Relaxed structures: I41/amd Sn(110) on Pmmn Cu3Ge(100)

7 cells of Sn(110) on 4 of Cu3Ge(100), with [1-1-1] along [001]; the film is strained by +3.5% and −0.9% in the plane and −0.7% along its normal. The learned potential PET-MAD placed the film on the substrate, for up to three pairs of terminations. DFT then relaxed up to 6 Å on each side of the interface, with the rest of the substrate held and the rest of the film rigid, and the same atoms of each slab alone.

The interface (Cu72Ge24Sn42), relaxed in r2SCAN+rVV10:
138
Lattice="4.5194 0 0 0 20.8727 0 0 0 36" pbc="T T F"
Ge 3.746 2.613 6.547
Ge 3.746 7.831 6.547
Ge 3.746 13.049 6.547
Ge 3.746 18.267 6.547
Cu 3.767 0.004 6.681
Cu 1.512 1.326 6.693
Cu 1.51 3.897 6.694
Cu 3.767 5.222 6.681
Cu 1.512 6.544 6.693
Cu 1.51 9.116 6.694
Cu 3.767 10.44 6.681
Cu 1.512 11.762 6.693
Cu 1.51 14.334 6.694
Cu 3.767 15.659 6.681
Cu 1.512 16.981 6.693
Cu 1.51 19.552 6.694
Ge 0.799 0.003 8.714
Cu 3.017 1.332 8.748
Cu 3.018 3.891 8.746
Ge 0.799 5.221 8.714
Cu 3.017 6.551 8.748
Cu 3.018 9.109 8.746
Ge 0.799 10.439 8.714
Cu 3.017 11.769 8.748
Cu 3.018 14.327 8.746
Ge 0.799 15.657 8.714
Cu 3.017 16.987 8.748
Cu 3.018 19.545 8.746
Cu 0.712 2.611 8.758
Cu 0.712 7.829 8.758
Cu 0.712 13.047 8.758
Cu 0.712 18.266 8.758
Cu 3.786 0 10.798
Cu 1.521 1.298 10.801
Ge 3.74 2.609 10.83
Cu 1.52 3.921 10.801
Cu 3.786 5.218 10.798
Cu 1.521 6.516 10.801
Ge 3.74 7.827 10.83
Cu 1.52 9.139 10.801
Cu 3.786 10.437 10.798
Cu 1.521 11.735 10.801
Ge 3.74 13.046 10.83
Cu 1.52 14.357 10.801
Cu 3.786 15.655 10.798
Cu 1.521 16.953 10.801
Ge 3.74 18.264 10.83
Cu 1.52 19.576 10.801
Ge 0.794 0.01 12.881
Cu 3.008 1.318 12.894
Cu 0.773 2.603 12.91
Cu 3.026 3.912 12.892
Ge 0.795 5.209 12.88
Cu 3.009 6.519 12.891
Cu 0.755 7.812 12.888
Cu 3.002 9.117 12.866
Ge 0.785 10.438 12.855
Cu 2.985 11.76 12.887
Cu 0.746 13.048 12.898
Cu 2.997 14.348 12.897
Ge 0.789 15.651 12.873
Cu 3.022 16.96 12.871
Cu 0.772 18.271 12.891
Cu 3.005 19.568 12.878
Cu 1.508 9.14 14.915
Cu 3.744 10.458 14.911
Cu 1.549 16.957 14.928
Ge 3.759 18.274 14.938
Cu 3.781 0.01 14.966
Cu 1.55 1.28 15
Ge 3.725 2.62 14.99
Cu 1.553 3.933 14.965
Cu 3.809 5.207 15.008
Cu 1.546 6.52 14.972
Ge 3.752 7.809 14.96
Cu 1.484 11.717 14.978
Ge 3.714 13.038 14.977
Cu 1.507 14.353 14.981
Cu 3.807 15.644 14.971
Cu 1.553 19.564 14.975
Cu 0.793 2.638 16.995
Cu 2.984 9.158 16.951
Ge 0.672 10.349 17.021
Ge 0.871 15.727 17.05
Cu 3.052 16.939 16.987
Ge 0.762 20.823 17.013
Cu 3.037 1.331 17.146
Ge 0.876 5.231 17.063
Cu 3.025 6.577 17.088
Cu 0.757 7.816 17.095
Cu 2.942 11.748 17.076
Cu 0.705 13.036 17.066
Cu 2.962 14.303 17.053
Cu 0.769 18.25 17.101
Cu 3.033 19.554 17.089
Cu 3.035 3.908 17.168
Sn 2.431 8.23 19.299
Sn 4.413 14.394 19.311
Sn 3.297 18.037 19.3
Sn 4.311 2.399 19.395
Sn 3.603 5.41 19.44
Sn 1.258 11.66 19.386
Sn 2.246 0.027 19.455
Sn 0.139 8.955 21.144
Sn 1.039 17.561 21.184
Sn 2.161 14.692 21.288
Sn 2.286 3.131 21.441
Sn 1.245 5.962 21.42
Sn 3.431 11.783 21.428
Sn 4.515 20.438 21.435
Sn 3.203 7.284 23.348
Sn 4.386 4.147 23.416
Sn 1.864 10.104 23.389
Sn 0.609 13.233 23.406
Sn 3.844 16.147 23.352
Sn 2.502 19.068 23.386
Sn 1.227 1.257 23.479
Sn 3.476 1.368 25.415
Sn 2.185 4.35 25.415
Sn 0.894 7.332 25.415
Sn 4.122 10.314 25.415
Sn 2.831 13.296 25.415
Sn 1.539 16.277 25.415
Sn 0.248 19.259 25.415
Sn 0.575 2.863 27.556
Sn 3.803 5.845 27.556
Sn 2.512 8.827 27.556
Sn 1.221 11.808 27.556
Sn 4.449 14.79 27.556
Sn 3.158 17.772 27.556
Sn 1.867 20.754 27.556
Sn 2.836 2.85 29.509
Sn 1.545 5.832 29.509
Sn 0.253 8.814 29.509
Sn 3.482 11.795 29.509
Sn 2.19 14.777 29.509
Sn 0.899 17.759 29.509
Sn 4.127 20.741 29.509

The strained slab of I41/amd Sn(110) alone (Sn42), relaxed in r2SCAN+rVV10:
42
Lattice="4.5194 0 0 0 20.8727 0 0 0 24" pbc="T T F"
Sn 1.943 0.816 6.899
Sn 0.652 3.794 6.902
Sn 3.88 6.778 6.901
Sn 2.589 9.755 6.9
Sn 1.3 12.745 6.899
Sn 0.004 15.723 6.901
Sn 3.234 18.704 6.902
Sn 4.257 0.119 8.78
Sn 2.966 3.099 8.782
Sn 1.674 6.082 8.781
Sn 0.384 9.063 8.783
Sn 3.613 12.043 8.777
Sn 2.319 15.029 8.783
Sn 1.028 18.008 8.782
Sn 1.211 1.99 10.976
Sn 4.438 4.973 10.976
Sn 3.148 7.954 10.976
Sn 1.856 10.938 10.975
Sn 0.564 13.915 10.975
Sn 3.793 16.899 10.977
Sn 2.502 19.881 10.975
Sn 3.491 1.488 12.982
Sn 2.199 4.47 12.982
Sn 0.908 7.452 12.982
Sn 4.136 10.434 12.982
Sn 2.845 13.415 12.982
Sn 1.554 16.397 12.982
Sn 0.262 19.379 12.982
Sn 1.881 0.001 15.123
Sn 0.59 2.983 15.123
Sn 3.818 5.965 15.123
Sn 2.526 8.947 15.123
Sn 1.235 11.928 15.123
Sn 4.463 14.91 15.123
Sn 3.172 17.892 15.123
Sn 2.85 2.97 17.076
Sn 1.559 5.952 17.076
Sn 0.268 8.934 17.076
Sn 3.496 11.915 17.076
Sn 2.204 14.897 17.076
Sn 0.913 17.879 17.076
Sn 4.141 20.861 17.076
